Relaxed structures: Fm-3m CaF2(110) on F-43m TmNiSb(110)

4 cells of CaF2(110) on 3 of TmNiSb(110), with [1-10] along [1-1-2]; the film is strained by −0.5% and −0.5% in the plane and +0.5% along its normal. The learned potential PET-MAD placed the film on the substrate, for up to three pairs of terminations. DFT then relaxed up to 6 Å on each side of the interface, with the rest of the substrate held and the rest of the film rigid, and the same atoms of each slab alone.

The interface (40 Ca, 80 F, 30 Ni, 30 Sb and 30 Tm atoms), relaxed in r2SCAN+rVV10:
210
Lattice="4.4076 6.2332 0 -8.8151 6.2332 0 0 0 53.76" pbc="T T F"
Sb -6.612 6.293 6.621
Sb -2.204 6.293 6.621
Sb 2.203 6.293 6.621
Tm -2.207 3.171 6.675
Tm 2.201 3.171 6.675
Tm -2.207 9.404 6.675
Ni -0.004 1.489 6.874
Ni -4.411 7.723 6.874
Ni -0.004 7.723 6.874
Sb -4.41 3.13 8.928
Sb -0.002 3.13 8.928
Ni -2.204 4.648 8.947
Ni 2.203 4.648 8.947
Sb -4.41 9.363 8.928
Ni -2.204 10.881 8.947
Tm 0 0.003 8.953
Tm -4.407 6.236 8.953
Tm 0 6.236 8.953
Ni 0 1.558 11.196
Tm -2.204 3.117 11.196
Tm 2.204 3.117 11.196
Sb -6.611 6.233 11.196
Sb -2.204 6.233 11.196
Sb 2.204 6.233 11.196
Ni -4.408 7.792 11.196
Ni 0 7.792 11.196
Tm -2.204 9.35 11.196
Tm 0 0 13.4
Sb -4.408 3.117 13.4
Sb 0 3.117 13.4
Ni -6.611 4.675 13.4
Ni -2.204 4.675 13.4
Ni 2.204 4.675 13.4
Tm -4.408 6.233 13.4
Tm 0 6.233 13.4
Sb -4.408 9.35 13.4
Ni 0 1.558 15.604
Tm -2.204 3.117 15.604
Tm 2.204 3.117 15.604
Sb -6.611 6.233 15.604
Sb -2.204 6.233 15.604
Sb 2.204 6.233 15.604
Ni -4.408 7.792 15.604
Ni 0 7.792 15.604
Tm -2.204 9.35 15.604
Tm 0 0 17.808
Sb -4.408 3.117 17.808
Sb 0 3.117 17.808
Ni -6.611 4.675 17.808
Ni -2.204 4.675 17.808
Ni 2.204 4.675 17.808
Tm -4.408 6.233 17.808
Tm 0 6.233 17.808
Sb -4.408 9.35 17.808
Ni 0 1.558 20.011
Tm -2.204 3.117 20.011
Tm 2.204 3.117 20.011
Sb -6.611 6.233 20.011
Sb -2.204 6.233 20.011
Sb 2.204 6.233 20.011
Ni -4.408 7.792 20.011
Ni 0 7.792 20.011
Tm -2.204 9.35 20.011
Sb 0.001 3.109 22.207
Ni -6.609 4.686 22.187
Ni -2.208 4.677 22.2
Ni 2.205 4.678 22.209
Tm -4.402 6.236 22.217
Tm -0.004 6.222 22.23
Tm 4.404 6.228 22.216
Sb -4.413 9.347 22.207
Sb -0.002 9.339 22.198
Ni 0.005 1.517 24.4
Tm -2.212 3.09 24.383
Tm 2.2 3.113 24.408
Sb -6.587 6.237 24.398
Ni -4.42 7.749 24.425
Ni -0.002 7.732 24.403
Tm -2.204 9.339 24.374
Sb -2.248 6.257 24.469
Sb 2.212 6.253 24.463
Ni -2.184 10.794 26.345
Ni -2.248 4.553 26.369
Ni 2.222 4.631 26.449
Sb -0.012 3.102 26.637
Tm -0.043 6.119 26.635
Tm -8.687 6.266 26.649
Sb -0.027 9.313 26.612
Sb -4.391 9.421 26.646
Tm -4.527 6.327 26.846
F -6.494 6.525 27.887
F -0.706 5.975 28.8
F -3.594 6.456 28.84
F -0.109 0.29 28.93
Ca -2.592 4.479 29.225
Ca -7.286 8.075 29.307
Ca -0.4 8.053 29.527
Ca -5.165 10.745 29.516
F -2.621 2.234 29.605
F 1.485 4.096 29.586
F -4.778 3.982 29.761
F -5.242 8.626 29.867
F 0.472 2.307 31.349
F -1.593 4.036 31.307
F -6.288 6.837 31.303
Ca -3.944 7.706 31.323
F -1.771 8.448 31.307
F -3.769 10.285 31.297
F 2.789 5.534 31.419
F 0.487 6.977 31.409
Ca -1.673 1.584 31.458
Ca -5.981 4.638 31.47
Ca 0.575 4.69 31.478
F -3.831 5.524 31.553
F -4.955 8.54 33.227
F -0.536 0.768 33.347
F -2.738 2.344 33.302
F -4.953 3.825 33.327
F 1.676 3.867 33.303
Ca -2.737 4.691 33.326
Ca -7.159 7.743 33.279
Ca -0.575 7.758 33.337
Ca -4.915 10.893 33.307
F -7.136 5.413 33.384
F -0.535 5.433 33.37
F -2.738 7.032 33.37
Ca -1.638 1.536 35.249
F 0.572 2.312 35.248
F -1.643 3.878 35.248
Ca -6.046 4.653 35.249
Ca 0.566 4.653 35.249
F -3.836 5.428 35.248
F 2.776 5.428 35.248
F -6.051 6.995 35.248
F 0.56 6.995 35.248
Ca -3.842 7.769 35.249
F -1.632 8.545 35.248
F -3.847 10.111 35.248
F -0.541 0.762 37.177
F -2.734 2.312 37.176
F -4.949 3.878 37.177
F 1.662 3.878 37.177
Ca -2.74 4.653 37.177
F -7.141 5.428 37.176
F -0.53 5.428 37.176
F -2.745 6.995 37.177
Ca -7.147 7.769 37.177
Ca -0.536 7.769 37.177
F -4.938 8.545 37.176
Ca -4.944 10.886 37.177
Ca -1.638 1.536 39.105
F 0.572 2.312 39.104
F -1.643 3.878 39.105
Ca -6.046 4.653 39.105
Ca 0.566 4.653 39.105
F -3.836 5.428 39.104
F 2.776 5.428 39.104
F -6.051 6.995 39.105
F 0.56 6.995 39.105
Ca -3.842 7.769 39.105
F -1.632 8.545 39.104
F -3.847 10.111 39.105
F -0.541 0.762 41.033
F -2.734 2.312 41.032
F -4.949 3.878 41.033
F 1.662 3.878 41.033
Ca -2.74 4.653 41.033
F -7.141 5.428 41.032
F -0.53 5.428 41.032
F -2.745 6.995 41.033
Ca -7.147 7.769 41.033
Ca -0.536 7.769 41.033
F -4.938 8.545 41.032
Ca -4.944 10.886 41.033
Ca -1.636 1.536 42.94
Ca -6.043 4.653 42.94
Ca 0.568 4.653 42.94
Ca -3.839 7.769 42.94
F 0.576 2.31 42.973
F -1.639 3.877 42.972
F -3.832 5.427 42.973
F 2.78 5.427 42.973
F -6.046 6.994 42.972
F 0.565 6.994 42.972
F -1.628 8.543 42.973
F -3.842 10.11 42.972
F -0.53 0.756 44.866
F -2.739 2.317 44.869
F -4.937 3.873 44.866
F 1.674 3.873 44.866
F -7.146 5.434 44.869
F -0.535 5.434 44.869
F -2.734 6.989 44.866
F -4.942 8.55 44.869
Ca -2.737 4.652 44.968
Ca -7.144 7.768 44.968
Ca -0.533 7.768 44.968
Ca -4.94 10.885 44.968
Ca -1.632 1.535 46.654
Ca -6.039 4.652 46.654
Ca 0.572 4.652 46.654
Ca -3.835 7.768 46.654
F 0.525 2.349 46.836
F -1.577 3.836 46.836
F -3.883 5.466 46.836
F 2.728 5.466 46.836
F -5.985 6.953 46.836
F 0.626 6.953 46.836
F -1.679 8.582 46.836
F -3.781 10.069 46.836

The strained slab of Fm-3m CaF2(110) alone (40 Ca and 80 F atoms), relaxed in r2SCAN+rVV10:
120
Lattice="4.4076 6.2332 0 -8.8151 6.2332 0 0 0 30.72" pbc="T T F"
F -0.518 0.763 6.685
F -2.816 2.388 6.685
F -4.925 3.88 6.685
F 1.686 3.88 6.685
F -7.223 5.505 6.685
F -0.612 5.505 6.685
F -2.721 6.997 6.685
F -5.02 8.622 6.685
Ca -2.769 4.693 6.85
Ca -7.177 7.809 6.85
Ca -0.566 7.809 6.85
Ca -4.973 10.926 6.85
Ca -1.669 1.576 8.545
Ca -6.076 4.693 8.545
Ca 0.535 4.693 8.545
Ca -3.872 7.81 8.545
F 0.533 2.357 8.641
F -1.666 3.913 8.642
F -3.874 5.474 8.641
F 2.737 5.474 8.641
F -6.074 7.029 8.642
F 0.537 7.029 8.642
F -1.67 8.59 8.641
F -3.87 10.146 8.642
F -0.573 0.801 10.536
F -2.768 2.353 10.536
F -4.98 3.918 10.536
F 1.631 3.918 10.536
F -7.175 5.47 10.536
F -0.564 5.47 10.536
F -2.777 7.035 10.536
F -4.971 8.586 10.536
Ca -2.772 4.694 10.568
Ca -7.18 7.81 10.568
Ca -0.569 7.81 10.568
Ca -4.976 10.927 10.568
Ca -1.672 1.577 12.468
F 0.538 2.353 12.467
F -1.677 3.919 12.468
Ca -6.08 4.694 12.468
Ca 0.532 4.694 12.468
F -3.87 5.469 12.467
F 2.741 5.469 12.467
F -6.085 7.036 12.468
F 0.526 7.036 12.468
Ca -3.876 7.811 12.468
F -1.666 8.586 12.467
F -3.881 10.153 12.468
F -0.576 0.803 14.396
F -2.768 2.353 14.396
F -4.983 3.919 14.396
F 1.628 3.919 14.396
Ca -2.774 4.694 14.397
F -7.176 5.469 14.396
F -0.564 5.47 14.396
F -2.779 7.036 14.396
Ca -7.182 7.811 14.397
Ca -0.57 7.811 14.397
F -4.972 8.586 14.396
Ca -4.978 10.927 14.397
Ca -1.672 1.577 16.325
F 0.538 2.353 16.324
F -1.677 3.919 16.324
Ca -6.08 4.694 16.325
Ca 0.532 4.694 16.325
F -3.87 5.469 16.324
F 2.741 5.469 16.324
F -6.085 7.036 16.324
F 0.526 7.036 16.324
Ca -3.876 7.811 16.325
F -1.666 8.586 16.324
F -3.881 10.153 16.324
F -0.576 0.803 18.253
F -2.768 2.353 18.252
F -4.983 3.919 18.253
F 1.628 3.919 18.253
Ca -2.774 4.694 18.253
F -7.176 5.469 18.252
F -0.564 5.47 18.252
F -2.779 7.036 18.253
Ca -7.182 7.811 18.253
Ca -0.57 7.811 18.253
F -4.972 8.586 18.252
Ca -4.978 10.927 18.253
Ca -1.67 1.577 20.16
F 0.542 2.351 20.193
F -1.673 3.918 20.192
Ca -6.077 4.694 20.16
Ca 0.534 4.694 20.16
F -3.866 5.468 20.193
F 2.746 5.468 20.193
F -6.08 7.035 20.192
F 0.531 7.035 20.192
Ca -3.873 7.81 20.16
F -1.662 8.585 20.193
F -3.877 10.152 20.192
F -0.564 0.797 22.085
F -2.773 2.358 22.088
F -4.971 3.914 22.085
F 1.64 3.914 22.085
F -7.18 5.475 22.088
F -0.569 5.475 22.088
F -2.768 7.031 22.085
F -4.977 8.591 22.088
Ca -2.771 4.693 22.188
Ca -7.178 7.809 22.188
Ca -0.567 7.809 22.188
Ca -4.974 10.926 22.188
Ca -1.666 1.576 23.873
Ca -6.073 4.693 23.873
Ca 0.538 4.693 23.873
Ca -3.869 7.809 23.873
F 0.491 2.39 24.055
F -1.612 3.877 24.056
F -3.917 5.507 24.055
F 2.694 5.507 24.055
F -6.019 6.994 24.056
F 0.592 6.994 24.056
F -1.713 8.623 24.055
F -3.815 10.111 24.056
